Relaxed crystal structures

Li5PSe4Cl2 (Amm2), relaxed in rev-vdW-DF2:
{"group": "Amm2", "cell": {"a": 7.431, "b": 10.871, "c": 6.084}, "sites": [["Li", "2a", 0, 0, 0], ["Li", "8f", 0.2401, 0.199, 0.4655], ["P", "2b", 0.5, 0, 0.9178], ["Se", "4c", 0.2517, 0, 0.7091], ["Se", "4e", 0.5, 0.1663, 0.1368], ["Cl", "4d", 0, 0.1776, 0.209]]}

PaCl5 (C2/c), relaxed in rev-vdW-DF2:
{"group": "C2/c", "cell": {"a": 7.895, "b": 11.332, "c": 8.419, "beta": 106.71}, "sites": [["Pa", "4e", 0, 0.0727, 0.25], ["Cl", "4e", 0, 0.294, 0.25], ["Cl", "8f", 0.0127, 0.131, 0.9381], ["Cl", "8f", 0.1714, 0.4319, 0.6571]]}

NaBi3O4Cl2 (Amm2), relaxed in rev-vdW-DF2:
{"group": "Amm2", "cell": {"a": 5.527, "b": 5.537, "c": 12.154}, "sites": [["Na", "2a", 0, 0, 0], ["Bi", "2a", 0, 0, 0.3047], ["Bi", "2b", 0.5, 0, 0.4927], ["Bi", "2b", 0.5, 0, 0.8058], ["O", "8f", 0.2561, 0.243, 0.3967], ["Cl", "2a", 0, 0, 0.6521], ["Cl", "2b", 0.5, 0, 0.1428]]}

Ba3PbCl4F4 (P4mm), relaxed in rev-vdW-DF2:
{"group": "P4mm", "cell": {"a": 4.32, "c": 14.419}, "sites": [["Ba", "1a", 0, 0, 0], ["Ba", "1a", 0, 0, 0.4909], ["Ba", "1b", 0.5, 0.5, 0.7013], ["Pb", "1b", 0.5, 0.5, 0.2019], ["Cl", "1a", 0, 0, 0.2702], ["Cl", "1a", 0, 0, 0.7768], ["Cl", "1b", 0.5, 0.5, 0.4155], ["Cl", "1b", 0.5, 0.5, 0.9249], ["F", "2c", 0.5, 0, 0.1042], ["F", "2c", 0.5, 0, 0.5962]]}

Ba3PbCl4F4 (P4mm), relaxed in rev-vdW-DF2:
{"group": "P4mm", "cell": {"a": 6.106, "c": 7.224}, "sites": [["Pb", "1a", 0, 0, 0.2], ["Ba", "1b", 0.5, 0.5, 0.2146], ["Ba", "2c", 0.5, 0, 0.7959], ["Cl", "2c", 0.5, 0, 0.3539], ["Cl", "1a", 0, 0, 0.6417], ["Cl", "1b", 0.5, 0.5, 0.6566], ["F", "4d", 0.2437, 0.2437, 0.007]]}

Li5PSe4Cl2 (Cm), relaxed in rev-vdW-DF2:
{"group": "Cm", "cell": {"a": 6.788, "b": 11.983, "c": 6.822, "beta": 107.21}, "sites": [["P", "2a", 0, 0, 0], ["Li", "4b", 0.0132, 0.3298, 0.0385], ["Li", "2a", 0.0107, 0.5, 0.4914], ["Li", "4b", -0.033, 0.1686, 0.4858], ["Se", "2a", 0.108, 0, 0.343], ["Se", "2a", 0.6541, 0, 0.8936], ["Se", "4b", 0.1196, 0.1519, 0.8795], ["Cl", "4b", 0.1115, 0.3288, 0.3924]]}
